Relaxed surfaces of Ta2Fe3Ge (R-3m)

Miller indices refer to the conventional cell with roughly a = 4.8 Å, c = 12.1 Å. A slab's termination, or an adsorbate's site, needn't be the most stable one. Unless it was free, the lattice is the bulk crystal's, which may come from another functional.

A (10-11) slab (18 Fe, 6 Ge and 12 Ta atoms), relaxed in r2SCAN with the first 12 atoms held:
36
Lattice="4.8392 0 0 0 8.5603 0 0 0 25.2948" pbc="T T F"
Ta 0 1.335 11.411
Ta 2.42 5.615 11.411
Fe 0 4.192 11.903
Fe 2.42 8.472 11.903
Ta 2.42 2.769 12.394
Ta 0 7.049 12.394
Fe 1.21 0.596 13.883
Fe 3.629 0.596 13.883
Ge 0 2.736 13.883
Fe 1.21 4.876 13.883
Fe 3.629 4.876 13.883
Ge 2.42 7.016 13.883
Ta 0 4.163 7.68
Ta 2.42 8.443 7.68
Fe 2.42 2.789 7.828
Fe 0 7.07 7.828
Ta 0 1.351 8.483
Ta 2.42 5.632 8.483
Ge 2.42 1.383 9.946
Fe 1.215 3.498 9.912
Fe 3.625 3.498 9.912
Ge 0 5.663 9.946
Fe 1.205 7.778 9.912
Fe 3.634 7.778 9.912
Ta 2.42 2.724 15.36
Ta 0 7.004 15.36
Fe 0 1.268 15.845
Fe 2.42 5.548 15.845
Ta 0 4.154 16.447
Ta 2.42 8.435 16.447
Fe 1.22 2.009 17.724
Fe 3.619 2.009 17.724
Fe 1.2 6.289 17.724
Fe 3.64 6.289 17.724
Ge 2.42 4.129 17.921
Ge 0 8.41 17.921

A (0001) slab (12 Fe, 4 Ge and 8 Ta atoms, net moment 0.6 μB), relaxed in r2SCAN with the first 8 atoms held:
24
Lattice="4.8392 0 0 -2.4196 4.1909 0 0 0 29.5777" pbc="T T F"
Ta 0 2.794 13.001
Ge 0 0 13.519
Ta 2.42 1.397 14.036
Fe 0 1.397 15.542
Fe -1.21 3.492 15.542
Fe 1.21 3.492 15.542
Ta 2.42 1.397 17.047
Ge 0 2.794 17.564
Fe -1.194 2.104 7.503
Fe 1.194 2.104 7.503
Fe 0 4.173 7.503
Ta 0 0 8.906
Ge 2.42 1.397 9.504
Ta 0 2.794 9.974
Fe 1.207 0.697 11.497
Fe 3.632 0.697 11.497
Fe 2.42 2.797 11.497
Ta 0 0 18.113
Fe 2.42 0.021 19.592
Fe 1.228 2.085 19.592
Fe 3.611 2.085 19.592
Ta 0 0 21.047
Ta 0 2.794 21.798
Ge 2.42 1.397 21.892

A (11-20) slab (30 Fe, 10 Ge and 20 Ta atoms), relaxed in r2SCAN with the first 24 atoms held:
60
Lattice="8.3818 0 0 -2.7939 8.0915 0 0 0 25.7883" pbc="T T F"
Fe -0.698 2.023 11.079
Fe 3.492 2.023 11.079
Fe -2.095 6.069 11.079
Fe 2.095 6.069 11.079
Ge 0 0 12.289
Ta 5.588 0.517 12.289
Fe 1.397 2.023 12.289
Ta 5.588 3.528 12.289
Ge 2.794 4.046 12.289
Ta 0 4.563 12.289
Fe 4.191 6.069 12.289
Ta 0 7.574 12.289
Fe -0.698 2.023 13.499
Fe 3.492 2.023 13.499
Fe -2.095 6.069 13.499
Fe 2.095 6.069 13.499
Ge 4.191 0 14.709
Ta 1.397 0.517 14.709
Fe 5.588 2.023 14.709
Ta 1.397 3.528 14.709
Ge -1.397 4.046 14.709
Ta 4.191 4.563 14.709
Fe 0 6.069 14.709
Ta 4.191 7.574 14.709
Ge 0 0 7.31
Ge 2.794 4.046 7.31
Fe 1.397 2.023 7.475
Fe 4.191 6.069 7.475
Ta 5.668 0.506 7.672
Ta 5.508 3.54 7.672
Ta 0.08 4.551 7.672
Ta -0.08 7.586 7.672
Fe 3.528 2.008 8.548
Fe 7.648 2.038 8.548
Fe -2.06 6.054 8.548
Fe 2.06 6.083 8.548
Ge 4.191 0 9.917
Ta 1.39 0.521 9.872
Fe 5.588 2.023 9.878
Ta 1.404 3.525 9.872
Ge -1.397 4.046 9.917
Ta 4.184 4.566 9.872
Fe 0 6.069 9.878
Ta 4.198 7.571 9.872
Fe -0.68 2.002 15.935
Fe 3.474 2.043 15.935
Fe 2.114 6.048 15.935
Fe 6.268 6.089 15.935
Ta 5.634 0.493 17.043
Ta 5.542 3.552 17.043
Ta 0.046 4.539 17.043
Ta -0.046 7.598 17.043
Fe 1.397 2.023 17.213
Fe 4.191 6.069 17.213
Ge 0 0 17.36
Ge 2.794 4.046 17.36
Fe 3.768 1.725 18.274
Fe 7.407 2.32 18.274
Fe -1.82 5.771 18.274
Fe 1.82 6.366 18.274

A (01-15) slab (30 Fe, 10 Ge and 20 Ta atoms), relaxed in r2SCAN:
60
Lattice="4.8392 0 0 0 16.1439 0 0 0 25.4027" pbc="T T F"
Fe 0 13.909 7.556
Ge 0 0.063 8.312
Ge 2.42 7.939 8.333
Ta 2.42 1.537 8.49
Fe 1.244 4.125 8.526
Fe 3.596 4.125 8.526
Ta 0 9.548 8.45
Fe 1.178 12.118 8.494
Fe 3.661 12.118 8.494
Ta 2.42 14.645 8.768
Ta 0 6.633 8.915
Fe 0 2.234 9.494
Fe 2.42 10.24 9.45
Ta 0 14.012 10.347
Ta 2.42 5.932 10.362
Fe 1.2 0.412 10.587
Fe 3.639 0.412 10.587
Ge 0 4.422 10.641
Fe 1.222 8.477 10.609
Fe 3.617 8.477 10.609
Ge 2.42 12.475 10.585
Ta 2.42 3.005 10.897
Ta 0 11.047 10.867
Fe 2.42 14.744 11.621
Fe 0 6.669 11.669
Ta 2.42 10.351 12.448
Ta 0 2.274 12.457
Ge 2.42 0.819 12.702
Fe 1.208 4.855 12.73
Fe 3.631 4.855 12.73
Ge 0 8.891 12.702
Fe 1.208 12.927 12.674
Fe 3.631 12.927 12.674
Ta 0 15.508 12.947
Ta 2.42 7.431 12.955
Fe 0 11.113 13.734
Fe 2.42 3.038 13.783
Ta 0 6.735 14.537
Ta 2.42 14.777 14.507
Fe 1.2 1.226 14.817
Fe 3.639 1.226 14.817
Ge 2.42 5.307 14.819
Fe 1.222 9.305 14.795
Fe 3.617 9.305 14.795
Ge 0 13.361 14.763
Ta 2.42 11.85 15.042
Ta 0 3.77 15.057
Fe 0 15.548 15.91
Fe 2.42 7.542 15.953
Ta 0 11.149 16.489
Ta 2.42 3.137 16.636
Ta 2.42 0.101 16.914
Fe 1.178 5.664 16.91
Fe 3.661 5.664 16.91
Fe 1.244 13.657 16.878
Fe 3.596 13.657 16.878
Ta 0 8.233 16.953
Ge 0 1.575 17.091
Ge 2.42 9.843 17.071
Fe 0 3.873 17.848

A (01-12) slab (36 Fe, 12 Ge and 24 Ta atoms), relaxed in r2SCAN with the first 28 atoms held:
72
Lattice="9.6785 0 0 0 9.8335 0 0 0 25.2455" pbc="T T F"
Ta 2.42 1.22 10.899
Ta 7.259 1.22 10.899
Ta 2.42 6.136 10.899
Ta 7.259 6.136 10.899
Ge 0 0 11.754
Ge 4.839 0 11.754
Fe 0 2.458 11.754
Fe 4.839 2.458 11.754
Ge 0 4.917 11.754
Ge 4.839 4.917 11.754
Fe 0 7.375 11.754
Fe 4.839 7.375 11.754
Ta 2.42 3.697 12.609
Ta 7.259 3.697 12.609
Ta 2.42 8.614 12.609
Ta 7.259 8.614 12.609
Fe 1.21 1.268 13.478
Fe 3.629 1.268 13.478
Fe 6.049 1.268 13.478
Fe 8.469 1.268 13.478
Fe 1.21 6.184 13.478
Fe 3.629 6.184 13.478
Fe 6.049 6.184 13.478
Fe 8.469 6.184 13.478
Ta 0 3.755 14.347
Ta 4.839 3.755 14.347
Ta 0 8.672 14.347
Ta 4.839 8.672 14.347
Ta 0.001 3.609 7.867
Ta 0.001 8.526 7.867
Ge 2.434 2.364 8.202
Ge 7.246 2.37 8.202
Ge 2.434 7.281 8.202
Ge 7.246 7.286 8.202
Fe 2.372 4.885 8.353
Fe 7.3 4.888 8.358
Fe 2.372 9.801 8.353
Fe 7.3 9.805 8.358
Ta 9.676 1.186 9.225
Ta 9.676 6.103 9.225
Ta 4.844 1.204 9.254
Ta 4.844 6.121 9.254
Fe 3.65 3.656 9.971
Fe 6.029 3.658 9.974
Fe 3.65 8.573 9.971
Fe 6.029 8.575 9.974
Fe 1.234 3.645 10.057
Fe 8.441 3.647 10.063
Fe 1.234 8.561 10.057
Fe 8.441 8.563 10.063
Ge 2.418 2.545 15.14
Ge 2.418 7.461 15.14
Fe 2.417 0.057 15.193
Fe 7.259 0.064 15.226
Fe 2.417 4.974 15.193
Fe 7.259 4.981 15.226
Ge 7.258 2.511 15.282
Ge 7.258 7.428 15.282
Ta 0.007 1.313 16.062
Ta 4.824 1.312 16.055
Ta 0.007 6.23 16.062
Ta 4.824 6.229 16.055
Fe 1.214 3.761 16.944
Fe 3.619 3.764 16.94
Fe 5.938 3.881 16.902
Fe 8.577 3.877 16.906
Fe 1.214 8.678 16.944
Fe 3.619 8.68 16.94
Fe 5.938 8.797 16.902
Fe 8.577 8.794 16.906
Ta 2.416 1.267 17.475
Ta 2.416 6.183 17.475

A (11-23) slab (30 Fe, 10 Ge and 20 Ta atoms), relaxed in r2SCAN with the first 22 atoms held:
60
Lattice="8.3818 0 0 -2.7939 9.4282 0 0 0 24.5102" pbc="T T F"
Fe 1.397 1.736 10.83
Fe 0 6.45 10.83
Ta 5.588 3.028 11.603
Ta 4.191 7.742 11.603
Fe 3.492 1.115 11.869
Fe 7.683 1.115 11.869
Ge 2.794 3.472 11.869
Fe 2.095 5.829 11.869
Fe 6.286 5.829 11.869
Ge 1.397 8.186 11.869
Ta 0 3.916 12.134
Ta -1.397 8.63 12.134
Fe 5.588 0.494 12.907
Fe 4.191 5.208 12.907
Ta 1.397 1.786 13.68
Ta 0 6.5 13.68
Ge 6.985 2.23 13.945
Fe 2.095 4.587 13.945
Fe 6.286 4.587 13.945
Ge 5.588 6.944 13.945
Fe 0.698 9.301 13.945
Fe 4.889 9.301 13.945
Ge 4.134 1.243 7.598
Ge 2.737 5.957 7.598
Ta 6.971 0.859 7.693
Fe -0.554 3.624 7.695
Ta 5.574 5.573 7.693
Fe -1.951 8.338 7.695
Fe 3.416 3.636 7.77
Fe 2.019 8.35 7.77
Ta 1.396 1.663 8.157
Ta -0.001 6.377 8.157
Fe 5.603 2.99 8.641
Fe 4.206 7.704 8.641
Ta 1.402 4.29 9.53
Ta 0.005 9.004 9.53
Fe -0.693 2.373 9.774
Fe 3.52 2.365 9.783
Ge 6.966 4.686 9.832
Fe -2.09 7.087 9.774
Fe 2.123 7.079 9.783
Ge 5.569 9.4 9.832
Ta 5.587 0.44 10.058
Ta 4.19 5.154 10.058
Ta 4.188 2.648 14.212
Ta 2.791 7.362 14.212
Fe 0.006 3.957 15.041
Fe -1.391 8.671 15.041
Ta 5.594 0.526 15.724
Ta 4.197 5.24 15.724
Fe 2.094 3.302 15.996
Fe 6.298 3.333 16.046
Fe 0.697 8.016 15.996
Fe 4.901 8.047 16.046
Ta 0.009 1.339 16.068
Ta -1.388 6.053 16.068
Ge 2.787 0.934 16.169
Ge 1.39 5.648 16.169
Fe 4.253 2.773 16.912
Fe 2.856 7.487 16.912

A (10-14) slab (30 Fe, 10 Ge and 20 Ta atoms), relaxed in r2SCAN with the first 16 atoms held:
60
Lattice="4.8392 0 0 0 13.7975 0 0 0 27.1888" pbc="T T F"
Ge 2.42 3.285 12.366
Fe 0 6.734 12.366
Ge 2.42 10.184 12.366
Fe 0 13.633 12.366
Fe 1.21 1.533 13.594
Fe 3.629 1.533 13.594
Ta 0 4.113 13.604
Ta 2.42 5.851 13.585
Fe 1.21 8.432 13.594
Fe 3.629 8.432 13.594
Ta 0 11.012 13.604
Ta 2.42 12.75 13.585
Fe 2.42 3.23 14.823
Ge 0 6.68 14.823
Fe 2.42 10.129 14.823
Ge 0 13.578 14.823
Fe 0 6.622 7.523
Fe 0 13.521 7.523
Fe 1.214 1.636 8.661
Fe 3.625 1.636 8.661
Fe 1.214 8.535 8.661
Fe 3.625 8.535 8.661
Ta 0 4.196 8.818
Ta 2.42 5.985 8.78
Ta 0 11.095 8.818
Ta 2.42 12.884 8.78
Fe 2.42 3.372 9.801
Fe 2.42 10.27 9.801
Ge 0 6.816 9.96
Ge 0 13.715 9.96
Ta 2.42 0.726 11.146
Ta 0 2.451 11.145
Ta 2.42 7.624 11.146
Ta 0 9.35 11.145
Fe 1.212 5.031 11.154
Fe 3.627 5.031 11.154
Fe 1.212 11.93 11.154
Fe 3.627 11.93 11.154
Ta 0 2.358 16.032
Fe 1.217 4.917 16.035
Fe 3.623 4.917 16.035
Ta 0 9.257 16.032
Fe 1.217 11.816 16.035
Fe 3.623 11.816 16.035
Ta 2.42 0.604 16.054
Ta 2.42 7.502 16.054
Fe 0 6.624 17.223
Fe 0 13.522 17.223
Ge 2.42 3.229 17.476
Ge 2.42 10.128 17.476
Ta 0 4.033 18.349
Ta 0 10.932 18.349
Ta 2.42 5.812 18.45
Ta 2.42 12.711 18.45
Fe 1.17 1.374 18.486
Fe 3.669 1.374 18.486
Fe 1.17 8.273 18.486
Fe 3.669 8.273 18.486
Ge 0 6.326 19.685
Ge 0 13.225 19.685

A (21-31) slab (42 Fe, 14 Ge and 28 Ta atoms), relaxed in r2SCAN with the first 28 atoms held:
84
Lattice="9.8335 0 0 2.6891 10.6247 0 0 0 25.3043" pbc="T T F"
Fe 6.338 9.772 10.786
Fe 11.255 9.772 10.786
Ta 3.755 3.627 10.981
Ta 8.672 3.627 10.981
Fe 2.458 1.102 11.572
Ge 4.917 1.102 11.572
Fe 7.375 1.102 11.572
Ge 9.833 1.102 11.572
Fe 3.803 6.414 11.572
Fe 8.72 6.414 11.572
Ta 3.851 9.202 12.162
Ta 8.768 9.202 12.162
Fe 1.268 3.057 12.357
Fe 6.184 3.057 12.357
Ta 6.29 7.536 12.552
Ta 11.207 7.536 12.552
Ge 2.535 5.011 13.142
Fe 4.994 5.011 13.142
Ge 7.452 5.011 13.142
Fe 9.91 5.011 13.142
Fe 6.338 10.323 13.142
Fe 11.255 10.323 13.142
Ta 3.697 2.486 13.733
Ta 8.614 2.486 13.733
Fe 3.803 6.965 13.928
Fe 8.72 6.965 13.928
Ta 1.22 0.82 14.122
Ta 6.136 0.82 14.122
Fe 1.232 1.578 7.792
Fe 6.149 1.578 7.792
Ta 3.703 8.122 7.76
Ta 8.62 8.122 7.76
Ta 6.27 6.414 8.049
Ta 11.187 6.414 8.049
Ge 2.531 3.865 8.23
Ge 7.448 3.865 8.23
Fe 6.316 9.332 8.343
Fe 11.233 9.332 8.343
Fe 4.972 3.873 8.393
Fe 9.889 3.873 8.393
Ta 3.688 1.414 9.079
Ta 8.605 1.414 9.079
Fe 3.787 5.84 9.103
Fe 8.704 5.84 9.103
Ta 3.908 10.316 9.475
Ta 8.825 10.316 9.475
Fe 1.27 2.517 9.97
Fe 6.187 2.517 9.97
Fe 2.613 7.82 10.01
Fe 7.529 7.82 10.01
Ge 5.091 7.807 10.058
Ge 10.007 7.807 10.058
Ta 6.245 5.297 10.576
Ta 11.162 5.297 10.576
Fe 1.263 3.589 14.728
Fe 6.18 3.589 14.728
Fe 2.615 8.921 14.686
Ge 5.067 8.925 14.674
Fe 7.532 8.921 14.686
Ge 9.984 8.925 14.674
Ta 6.238 6.406 15.273
Ta 11.155 6.406 15.273
Fe 3.682 0.265 15.472
Fe 8.599 0.265 15.472
Ta 3.76 4.718 15.804
Ta 8.676 4.718 15.804
Fe 2.473 2.171 16.311
Fe 7.39 2.171 16.311
Fe 3.802 7.622 16.334
Fe 8.718 7.622 16.334
Ge 4.916 2.23 16.452
Ge 9.832 2.23 16.452
Ta 3.855 10.326 16.747
Ta 8.772 10.326 16.747
Fe 1.32 4.254 17.008
Fe 6.237 4.254 17.008
Ta 6.324 8.622 17.091
Ta 11.241 8.622 17.091
Fe 5.005 6.234 17.733
Fe 9.922 6.234 17.733
Fe 3.598 0.452 17.824
Fe 8.515 0.452 17.824
Ge 2.547 6.188 17.868
Ge 7.464 6.188 17.868

A (10-17) slab (42 Fe, 14 Ge and 28 Ta atoms), relaxed in r2SCAN:
84
Lattice="4.8392 0 0 0 21.1653 0 0 0 26.1153" pbc="T T F"
Fe 2.42 18.678 7.578
Ta 0 12.972 7.997
Ta 2.42 2.26 8.088
Ge 2.42 5.028 8.145
Ge 0 15.733 8.128
Fe 1.202 20.789 8.296
Fe 3.637 20.789 8.296
Fe 1.223 10.317 8.372
Fe 3.616 10.317 8.372
Ta 0 18.331 8.946
Ta 2.42 7.551 8.963
Fe 2.42 12.246 8.965
Fe 0 1.511 9.101
Ta 0 5.793 9.314
Ta 2.42 16.589 9.279
Ge 0 8.542 9.536
Fe 1.212 14.168 9.828
Fe 3.627 14.168 9.828
Fe 1.206 3.478 9.899
Fe 3.634 3.478 9.899
Ge 2.42 19.4 9.94
Ta 0 11.567 10.43
Ta 2.42 0.96 10.571
Fe 2.42 5.361 10.693
Fe 0 16.049 10.654
Ta 2.42 9.836 10.779
Ta 0 20.466 10.949
Fe 1.205 7.328 11.406
Fe 3.634 7.328 11.406
Ge 2.42 12.674 11.376
Ge 0 2.087 11.528
Fe 1.209 17.951 11.483
Fe 3.63 17.951 11.483
Ta 2.42 15.468 12.013
Ta 0 4.848 12.085
Fe 0 9.297 12.116
Fe 2.42 19.87 12.337
Ta 0 13.773 12.435
Ta 2.42 3.173 12.564
Fe 1.21 11.231 12.98
Fe 3.629 11.231 12.98
Fe 1.21 0.654 13.137
Fe 3.629 0.654 13.137
Ge 2.42 5.943 13.059
Ge 0 16.525 13.058
Ta 2.42 8.713 13.552
Ta 0 19.277 13.682
Fe 2.42 13.18 13.78
Fe 0 2.588 14.001
Ta 0 7.038 14.032
Ta 2.42 17.582 14.104
Ge 0 9.798 14.589
Fe 1.209 15.099 14.633
Fe 3.63 15.099 14.633
Fe 1.205 4.557 14.711
Fe 3.634 4.557 14.711
Ge 2.42 20.376 14.741
Ta 0 12.584 15.168
Ta 2.42 2.05 15.337
Fe 2.42 6.524 15.424
Ta 2.42 10.925 15.546
Fe 0 17.002 15.463
Ta 0 0.318 15.687
Fe 1.206 8.407 16.218
Fe 3.634 8.407 16.218
Ge 2.42 13.651 16.177
Fe 1.212 18.882 16.289
Fe 3.627 18.882 16.289
Ge 0 3.344 16.581
Ta 0 6.092 16.803
Ta 2.42 16.462 16.838
Fe 0 10.374 17.016
Ta 2.42 4.334 17.153
Ta 0 14.719 17.171
Fe 2.42 20.805 17.152
Fe 1.223 1.568 17.745
Fe 3.616 1.568 17.745
Fe 1.202 12.261 17.821
Fe 3.637 12.261 17.821
Ge 2.42 6.858 17.972
Ta 2.42 9.625 18.029
Ge 0 17.317 17.989
Ta 0 20.079 18.119
Fe 2.42 14.374 18.539

A (02-21) slab (36 Fe, 12 Ge and 24 Ta atoms), relaxed in r2SCAN:
72
Lattice="4.8392 0 0 0 16.4225 0 0 0 27.2894" pbc="T T F"
Ge 2.42 3.697 7.513
Ta 0 0.08 8.433
Fe 2.42 1.509 8.401
Ta 2.42 8.38 8.436
Fe 0 9.923 8.421
Fe 1.254 5.619 8.481
Fe 3.586 5.619 8.481
Fe 1.159 13.678 8.531
Fe 3.68 13.678 8.531
Ta 0 3.051 8.718
Ta 2.42 11.196 8.87
Ge 0 7.538 9.384
Ge 2.42 15.669 9.386
Ta 2.42 3.781 10.317
Ta 0 11.974 10.337
Fe 1.215 1.159 10.509
Fe 3.625 1.159 10.509
Fe 0 5.312 10.543
Fe 1.2 9.374 10.559
Fe 3.639 9.374 10.559
Fe 2.42 13.5 10.578
Ta 2.42 6.78 10.808
Ta 0 14.97 10.807
Ge 0 3.047 11.536
Ge 2.42 11.252 11.622
Ta 0 7.536 12.34
Ta 2.42 15.745 12.333
Fe 0 0.808 12.571
Fe 1.211 4.916 12.607
Fe 3.628 4.916 12.607
Fe 2.42 9.022 12.62
Fe 1.206 13.12 12.65
Fe 3.633 13.12 12.65
Ta 2.42 2.287 12.835
Ta 0 10.494 12.896
Ge 2.42 6.785 13.645
Ge 0 14.996 13.645
Ta 0 3.077 14.395
Ta 2.42 11.283 14.456
Fe 1.206 0.45 14.64
Fe 3.633 0.45 14.64
Fe 2.42 4.548 14.67
Fe 1.211 8.655 14.683
Fe 3.628 8.655 14.683
Fe 0 12.762 14.719
Ta 0 6.035 14.95
Ta 2.42 14.248 14.958
Ge 2.42 2.319 15.668
Ge 0 10.524 15.755
Ta 2.42 6.79 16.482
Ta 0 15.023 16.484
Fe 2.42 0.07 16.713
Fe 1.2 4.197 16.731
Fe 3.639 4.197 16.731
Fe 0 8.259 16.747
Fe 1.215 12.412 16.782
Fe 3.625 12.412 16.782
Ta 0 1.596 16.953
Ta 2.42 9.79 16.973
Ge 0 6.033 17.906
Ge 2.42 14.324 17.904
Ta 2.42 2.375 18.42
Ta 0 10.52 18.572
Fe 1.253 7.952 18.809
Fe 3.586 7.952 18.809
Fe 1.159 16.315 18.759
Fe 3.681 16.315 18.759
Fe 0 3.648 18.869
Ta 2.42 5.192 18.854
Fe 2.42 12.062 18.89
Ta 0 13.49 18.858
Ge 2.42 9.873 19.777
